Relaxed point defects in Co14Al (P42/mnm)

Each is one defect in a periodic cell, named by the atoms that it adds and removes. Nearby atoms may have rearranged, and its site needn't be the most stable one. Unless it was free, the lattice is the bulk crystal's, which may come from another functional.

One interstitial H atom (Al4Co56H, net moment 100.2 μB), relaxed in r2SCAN with the lattice free:
61
Lattice="0 0 -9.0458 -8.5725 0.0064 4.5229 -0.0064 8.5725 -4.5229" pbc="T T T"
Co -1.561 6.989 -10.188
Co -0.577 2.286 -9.051
Co -1.162 4.581 -9.051
Co -3.453 5.108 -9.051
Co -3.975 7.395 -9.051
Co -6.268 7.98 -9.051
Co -2.713 2.712 -7.929
Co -5.844 5.844 -7.924
Co -1.561 6.989 -7.914
Co -3.128 0.302 -6.79
Co -0.834 0.834 -6.789
Co -4.862 1.97 -6.806
Co -0.302 3.128 -6.79
Co -6.576 3.698 -6.801
Co -1.97 4.862 -6.806
Co -8.246 5.43 -6.786
Co -3.698 6.575 -6.801
Co -7.723 7.723 -6.789
Co -5.43 8.245 -6.786
Al -4.272 4.272 -6.732
Co -6.992 1.567 -5.66
Co -2.654 2.653 -5.68
Co -5.85 5.849 -5.652
Co -1.567 6.992 -5.66
Co -2.281 0.536 -4.528
Co -4.585 1.109 -4.528
Co -0.536 2.28 -4.528
Co -5.242 3.365 -4.528
H -3.58 3.579 -4.528
Co -7.453 3.981 -4.528
Co -1.109 4.585 -4.528
Co -3.366 5.242 -4.528
Co -7.995 6.272 -4.528
Co -3.981 7.452 -4.528
Co -6.272 7.994 -4.528
Al -8.564 8.564 -4.528
Co -6.992 1.567 -3.396
Co -2.654 2.653 -3.377
Co -5.85 5.849 -3.404
Co -1.567 6.992 -3.396
Co -3.128 0.302 -2.266
Co -0.834 0.834 -2.268
Co -0.302 3.128 -2.266
Co -6.576 3.698 -2.255
Al -4.272 4.272 -2.324
Co -8.246 5.43 -2.271
Co -3.698 6.575 -2.255
Co -7.723 7.723 -2.267
Co -5.43 8.245 -2.271
Co -4.862 1.97 -2.25
Co -1.97 4.862 -2.25
Co -6.989 1.561 -1.143
Co -2.713 2.712 -1.127
Co -5.844 5.844 -1.133
Co -2.286 0.577 -0.005
Co -4.582 1.162 -0.005
Co -5.108 3.452 -0.005
Co -7.395 3.975 -0.005
Co -7.98 6.267 -0.005
Al -8.568 8.567 -0.005
Co -6.989 1.561 1.132

One interstitial He atom (Al6Co84He, net moment 151.1 μB), relaxed in r2SCAN with the lattice free:
91
Lattice="0 0 -13.5796 8.5922 -0.0429 13.5796 0.0429 -8.5922 13.5796" pbc="T T T"
Al 0.006 -0.006 -9.047
Co 0.332 -3.144 -6.79
Co 0.848 -0.848 -6.79
Co 3.144 -0.332 -6.79
Co 0.589 -2.31 -4.529
Co 2.31 -0.589 -4.529
Al 0.006 -0.006 -4.533
Co 2.723 -2.723 -3.402
Co 2.005 -4.889 -2.279
Co 0.318 -3.161 -2.26
Co 4.889 -2.005 -2.279
Co 0.877 -0.877 -2.27
Co 3.161 -0.318 -2.26
Co 2.741 -2.741 -1.126
Co 3.128 -5.255 0
Co 1.046 -4.555 0
Co 5.255 -3.128 0
Co 0.577 -2.297 0
Co 4.555 -1.046 0
Co 2.297 -0.577 0
Al 0.02 -0.02 0
Co 1.626 -7.031 1.144
Co 2.741 -2.741 1.126
Co 7.031 -1.626 1.144
Co 2.005 -4.889 2.279
Al 4.298 -4.298 2.305
Co 0.318 -3.161 2.26
Co 4.889 -2.005 2.279
Co 0.877 -0.877 2.27
Co 3.161 -0.318 2.26
Co 1.635 -7.036 3.398
Co 2.723 -2.723 3.402
Co 7.036 -1.635 3.398
Co 3.463 -5.169 4.546
Co 1.176 -4.604 4.524
Co 5.169 -3.463 4.546
Co 0.589 -2.31 4.529
Co 4.604 -1.176 4.524
Co 2.31 -0.589 4.529
Co 4.032 -7.461 4.551
Co 7.461 -4.032 4.551
Co 1.602 -7.015 5.663
Co 5.909 -5.909 5.667
Co 2.735 -2.735 5.655
Co 7.015 -1.602 5.663
Co 3.74 -6.614 6.79
Co 2.01 -4.883 6.79
Al 4.317 -4.317 6.79
Co 6.614 -3.74 6.79
Co 4.883 -2.01 6.79
Co 1.602 -7.015 7.916
Co 5.909 -5.909 7.912
Co 2.735 -2.735 7.925
Co 7.015 -1.602 7.916
Co 4.032 -7.461 9.028
Co 3.463 -5.169 9.034
Co 7.461 -4.032 9.028
Co 5.169 -3.463 9.034
Co 6.338 -8.044 9.051
Co 8.044 -6.338 9.051
Co 1.176 -4.604 9.055
Co 4.604 -1.176 9.055
Co 5.862 -5.862 10.146
Co 1.635 -7.036 10.182
Co 7.036 -1.635 10.182
Co 5.508 -8.314 11.276
Co 7.828 -7.828 11.307
Co 3.782 -6.603 11.313
Co 8.314 -5.508 11.276
Al 4.298 -4.298 11.275
Co 6.603 -3.782 11.313
Co 1.626 -7.031 12.435
Co 6.114 -6.114 12.374
Co 7.031 -1.626 12.435
Co 6.361 -8.118 13.58
Co 4.074 -7.397 13.58
Co 8.118 -6.361 13.58
He 4.811 -4.811 13.58
Co 7.397 -4.074 13.58
Co 6.114 -6.114 14.785
Co 3.782 -6.603 15.846
Co 6.603 -3.782 15.846
Co 5.508 -8.314 15.883
Co 7.828 -7.828 15.852
Co 8.314 -5.508 15.883
Co 5.862 -5.862 17.013
Co 6.338 -8.044 18.109
Co 8.044 -6.338 18.109
Co 5.482 -8.303 20.369
Co 7.79 -7.79 20.369
Co 8.303 -5.482 20.369

One interstitial N atom (Al6Co84N, net moment 150 μB), relaxed in r2SCAN with the lattice free:
91
Lattice="-0.0116 0.0494 13.6027 8.599 -0.0408 -13.61 -0.003 8.6152 13.6338" pbc="T T T"
Al 8.579 -0.004 -9.084
Co 5.44 0.297 -6.786
Co 7.736 0.842 -6.82
Co 8.281 3.128 -6.825
Al 8.589 0.002 -4.562
Co 8.006 2.302 -4.559
Co 6.288 0.575 -4.542
Co 5.881 2.708 -3.406
Co 5.443 0.295 -2.286
Co 7.74 0.823 -2.309
Co 3.707 1.975 -2.29
Co 8.294 3.13 -2.285
Co 6.604 4.847 -2.257
Co 5.858 2.695 -1.15
Co 7.989 2.251 -0.108
Co 6.277 0.554 -0.022
Co 3.989 1.139 -0.031
Co 7.44 4.58 0.022
Co 5.156 5.116 0.007
Al 8.592 8.542 -0.002
Co 1.583 1.542 1.092
Co 5.825 2.682 1.089
Co 7.01 6.985 1.155
Co 8.402 3.097 2
Co 5.425 0.327 2.244
Co 7.74 0.801 2.227
Co 3.665 1.981 2.23
Al 4.296 4.292 2.259
Co 6.575 4.853 2.312
Co 1.555 1.599 3.368
Co 5.699 2.642 3.404
N 7.295 3.58 3.39
Co 7.001 7.014 3.427
Co 6.249 0.584 4.535
Co 3.943 1.164 4.541
Co 7.998 2.329 4.509
Co 3.45 3.453 4.535
Co 4.588 7.442 4.547
Co 1.19 4.024 4.563
Co 5.115 5.178 4.565
Co 7.481 4.784 4.774
Co 1.564 1.61 5.653
Co 5.839 2.708 5.694
Co 2.715 5.895 5.674
Co 7.004 7.065 5.713
Co 3.697 2.021 6.808
Co 1.979 3.747 6.814
Al 4.277 4.319 6.804
Co 4.864 6.622 6.821
Co 6.56 4.911 6.903
Co 1.567 1.607 7.914
Co 5.843 2.756 7.952
Co 2.709 5.899 7.95
Co 7.008 7.046 7.962
Co 3.977 1.189 9.067
Co 3.44 3.484 9.073
Co 1.146 4.018 9.062
Co 7.44 4.648 9.086
Co 5.119 5.162 9.094
Co 0.586 6.316 9.1
Co 4.597 7.458 9.083
Co 1.56 1.617 10.182
Co 2.716 5.898 10.207
Co 7.013 7.042 10.226
Co 1.991 3.747 11.319
Al 4.289 4.322 11.339
Co 0.298 5.471 11.345
Co 4.874 6.618 11.342
Co 0.843 7.766 11.346
Co 3.14 8.292 11.34
Co 1.576 1.589 12.433
Co 2.719 5.88 12.475
Co 7 7.024 12.482
Co 3.439 3.486 13.589
Co 1.141 3.991 13.574
Co 0.582 6.294 13.594
Co 4.584 7.444 13.608
Co 2.301 8.022 13.595
Co 2.708 5.894 14.733
Co 2.003 3.783 15.857
Co 0.313 5.513 15.853
Co 4.865 6.644 15.876
Co 0.85 7.777 15.875
Co 3.126 8.31 15.878
Co 2.707 5.909 17.014
Co 2.284 8.074 18.145
Co 0.602 6.374 18.152
Co 0.282 5.528 20.433
Co 0.834 7.809 20.428
Co 3.119 8.35 20.41
Co 2.29 8.082 22.683

One interstitial B atom (Al6BCo84, net moment 149.6 μB), relaxed in r2SCAN with the lattice free:
91
Lattice="0 0 -13.6793 8.5496 0 13.6793 0 -8.5497 13.6793" pbc="T T T"
Al 0.003 -0.003 -9.149
Co 0.599 -2.256 -8.928
Co 0.309 -3.135 -6.804
Co 0.843 -0.821 -6.815
Co 3.131 -0.315 -6.841
Co 0.581 -2.292 -4.555
Co 2.3 -0.585 -4.574
Al 0.003 -0.003 -4.539
Co 2.732 -2.679 -3.439
Co 2.024 -4.874 -2.484
Co 0.311 -3.135 -2.289
Co 4.842 -1.981 -2.291
Co 0.854 -0.87 -2.274
Co 3.118 -0.301 -2.279
Co 2.669 -2.684 -1.152
Co 1.24 -4.611 -0.354
Co 5.093 -3.425 -0.001
Co 4.593 -1.14 -0.019
Co 2.282 -0.603 0
Al 0.003 -0.003 -0.041
Co 0.533 -2.375 0.171
Co 1.583 -7.017 1.136
B 0.003 -4.278 1.134
Co 2.742 -2.697 1.131
Co 6.972 -1.538 1.136
Co 1.905 -4.808 2.096
Al 4.278 -4.278 2.308
Co 4.878 -1.999 2.268
Co 0.856 -0.818 2.268
Co 3.14 -0.318 2.287
Co 0.337 -3.04 2.621
Co 1.596 -6.944 3.419
Co 2.706 -2.71 3.434
Co 6.959 -1.611 3.419
Co 3.98 -7.393 4.546
Co 3.411 -5.128 4.541
Co 5.145 -3.427 4.541
Co 4.576 -1.163 4.546
Co 1.146 -4.585 4.556
Co 7.409 -3.97 4.556
Co 2.3 -0.567 4.558
Co 1.601 -7.007 5.706
Co 5.802 -5.855 5.697
Co 2.753 -2.7 5.697
Co 6.954 -1.548 5.706
Co 3.695 -6.575 6.841
Co 1.988 -4.856 6.822
Al 4.278 -4.278 6.806
Co 6.567 -3.699 6.822
Co 4.86 -1.98 6.841
Co 1.559 -6.976 7.971
Co 5.854 -5.834 7.975
Co 2.701 -2.721 7.975
Co 6.996 -1.579 7.971
Co 6.255 -7.97 9.105
Co 3.965 -7.406 9.108
Co 7.974 -6.263 9.124
Co 3.459 -5.118 9.083
Co 1.145 -4.584 9.071
Co 7.41 -3.972 9.071
Co 5.096 -3.437 9.083
Co 4.59 -1.149 9.108
Co 1.58 -7.028 10.25
Co 5.823 -5.876 10.241
Co 6.975 -1.528 10.25
Co 6.531 -3.681 11.195
Co 5.437 -8.254 11.4
Co 7.702 -7.685 11.406
Co 3.714 -6.574 11.388
Co 8.245 -5.421 11.39
Al 4.278 -4.278 11.416
Co 1.57 -6.981 12.513
Co 5.886 -5.871 12.527
Co 6.985 -1.574 12.513
Co 7.315 -3.944 13.326
Co 6.274 -7.952 13.679
Co 3.962 -7.415 13.66
Co 3.462 -5.13 13.678
Co 8.022 -6.18 13.85
Co 5.813 -5.858 14.81
Co 6.65 -3.747 15.776
Co 7.7 -7.737 15.948
Co 3.677 -6.556 15.947
Co 5.415 -8.237 15.966
Co 8.219 -5.515 16.3
Co 5.849 -5.845 17.113
Co 6.256 -7.988 18.238
Co 7.956 -6.299 18.43
Co 5.424 -8.24 20.518
Co 7.712 -7.734 20.543
Co 8.246 -5.42 20.555

One interstitial F atom (Al6Co84F, net moment 150.7 μB), relaxed in r2SCAN with the lattice free:
91
Lattice="-0.0359 0.0656 -13.6468 8.5453 -0.05 13.67 0.0195 -8.7315 13.6872" pbc="T T T"
Co 0.518 -2.267 -9.053
Co 2.157 -0.56 -9.107
Co 3.069 -0.276 -6.884
Co 0.319 -3.183 -6.813
Co 0.788 -0.867 -6.826
Co 2.318 -0.596 -4.57
Al 0.056 0.013 -4.565
Co 0.572 -2.312 -4.541
Co 2.709 -2.728 -3.41
Co 1.972 -4.918 -2.265
Co 0.338 -3.173 -2.281
Co 0.845 -0.869 -2.304
Co 3.111 -0.265 -2.292
Co 4.818 -1.99 -2.217
Co 2.709 -2.729 -1.129
Co 1.169 -4.613 0.022
Co 5.075 -3.455 0.012
Co 0.579 -2.317 -0.03
Co 2.314 -0.596 -0.034
Al 0.034 -0.009 -0.042
Co 4.603 -1.135 0.065
Co 1.553 -7.075 1.115
Co 2.704 -2.734 1.137
Co 6.954 -1.626 1.132
Co 0.321 -3.177 2.241
Co 0.852 -0.918 2.231
Co 1.964 -4.949 2.296
Al 4.24 -4.336 2.294
Co 4.803 -2.024 2.315
Co 3.098 -0.308 2.297
Co 1.423 -7.111 3.382
Co 2.652 -2.768 3.415
Co 7.006 -1.993 3.437
Co 3.771 -7.564 4.368
Co 3.423 -5.233 4.551
Co 1.148 -4.638 4.554
Co 7.37 -4.037 4.588
Co 5.06 -3.474 4.588
Co 4.473 -1.199 4.594
Al 8.382 -0.017 4.568
Co 1.51 -7.109 5.674
Co 5.903 -5.628 5.674
Co 2.697 -2.817 5.684
Co 6.901 -1.656 5.748
Co 3.828 -6.765 6.666
Co 2.003 -5.025 6.816
Al 4.248 -4.401 6.886
Co 6.55 -3.739 6.936
Co 4.793 -2.1 6.861
Co 1.67 -7.147 7.934
Co 5.832 -6.048 7.948
Co 2.724 -2.792 7.968
Co 7.008 -1.635 8.017
Co 3.978 -7.572 9.102
Co 3.471 -5.288 9.111
Co 1.209 -4.672 9.085
Co 7.413 -4.097 9.146
Co 5.111 -3.529 9.129
Co 4.629 -1.234 9.18
Co 6.325 -8.1 9.275
Co 1.625 -7.111 10.224
Co 5.847 -5.931 10.217
Co 7.029 -1.651 10.272
Co 8.222 -5.52 11.347
Co 5.42 -8.427 11.393
Co 7.751 -7.839 11.411
Co 3.739 -6.692 11.371
Al 4.29 -4.373 11.379
Co 6.572 -3.76 11.393
Co 1.595 -7.128 12.485
Co 5.856 -5.957 12.492
Co 7.008 -1.624 12.513
Co 6.284 -8.102 13.576
Co 3.951 -7.563 13.609
Co 8.009 -6.358 13.605
Co 3.478 -5.248 13.634
Co 7.417 -4.08 13.613
Co 5.842 -5.98 14.755
Co 5.339 -8.39 15.7
Co 7.762 -7.685 15.685
Co 6.552 -3.876 15.834
Co 3.688 -6.696 15.874
Co 8.217 -5.5 15.98
F 6.789 -8.69 17.148
Co 5.82 -6.007 17.057
Co 7.958 -6.396 18.271
Co 5.953 -7.931 18.862
Co 8.245 -5.592 20.546
Co 7.707 -7.902 20.582
Co 5.408 -8.64 20.91
Co 8.057 -6.459 22.769

One interstitial C atom (Al6CCo84, net moment 149.6 μB), relaxed in r2SCAN with the lattice free:
91
Lattice="-0.0437 0.0965 13.6211 8.616 -0.0909 -13.6485 -0.0382 8.6547 13.6816" pbc="T T T"
Al 8.59 -0.013 -9.118
Co 5.455 0.274 -6.822
Co 7.747 0.794 -6.831
Co 8.295 3.088 -6.829
Co 6.295 0.536 -4.568
Co 8.013 2.247 -4.566
Co 7.445 4.541 -4.522
Co 5.875 2.64 -3.412
Co 5.469 0.254 -2.279
Co 7.749 0.789 -2.303
Co 3.735 1.929 -2.284
Co 8.297 3.069 -2.286
Co 6.613 4.798 -2.303
Co 5.888 2.668 -1.132
Co 6.288 0.539 -0.024
Co 3.997 1.13 0.005
Co 7.997 2.211 -0.003
Co 3.467 3.408 0
Co 7.399 4.492 -0.02
Co 5.131 5.102 0.017
Co 1.57 1.554 1.104
Co 5.836 2.715 1.132
Co 6.98 7.01 1.193
Co 7.701 0.875 2.242
Co 5.41 0.36 2.259
Co 3.652 2.037 2.262
Co 8.167 3.172 2.302
Al 4.234 4.315 2.295
Co 6.515 4.901 2.285
Co 1.522 1.68 3.373
Co 5.825 2.772 3.409
Co 6.944 7.068 3.467
Co 6.242 0.647 4.535
Co 3.954 1.216 4.508
Co 3.392 3.493 4.537
Co 7.948 2.367 4.573
Co 7.393 4.672 4.562
Co 5.099 5.174 4.562
Co 1.569 1.625 5.655
Co 5.815 2.772 5.67
Co 2.735 5.923 5.699
Co 6.961 7.083 5.737
Co 3.684 2.037 6.8
Co 1.967 3.763 6.789
Al 4.265 4.336 6.813
Co 6.561 4.909 6.824
Co 4.859 6.631 6.86
Co 1.543 1.625 7.915
Co 5.852 2.776 7.944
Co 2.681 5.896 7.967
Co 6.995 7.023 7.992
Co 1.117 4.012 9.033
Co 3.96 1.203 9.059
Co 3.446 3.493 9.051
Co 5.104 5.173 9.092
Co 4.584 7.467 9.114
Co 2.284 8.031 9.114
Co 0.564 6.306 9.154
Co 1.558 1.589 10.185
Co 2.734 5.916 10.22
Co 6.971 7.07 10.265
Co 2.017 3.731 11.16
Al 4.277 4.329 11.372
Co 0.296 5.461 11.417
Co 4.857 6.618 11.383
Co 0.836 7.742 11.411
Co 3.128 8.291 11.376
Co 1.563 1.576 12.434
Co 2.657 5.916 12.496
Co 7.005 6.975 12.529
Co 1.162 3.896 13.275
Co 4.567 7.484 13.617
Co 2.271 8.056 13.643
Al -0.027 8.573 13.658
Co 0.56 6.264 13.786
C 0.344 4.607 14.78
Co 2.761 6.023 14.77
Co 1.868 3.885 15.758
Co 4.807 6.719 15.948
Co 3.078 8.396 15.935
Co 0.798 7.885 15.955
Co 0.157 5.683 16.272
Co 2.624 6.001 17.061
Co 1.074 4.136 18.129
Co 4.519 7.562 18.216
Co 2.236 8.155 18.194
Co 0.534 6.468 18.39
Co 0.232 5.57 20.513
Co 0.784 7.89 20.512
Co 3.078 8.397 20.473
Al -0.061 8.696 22.767
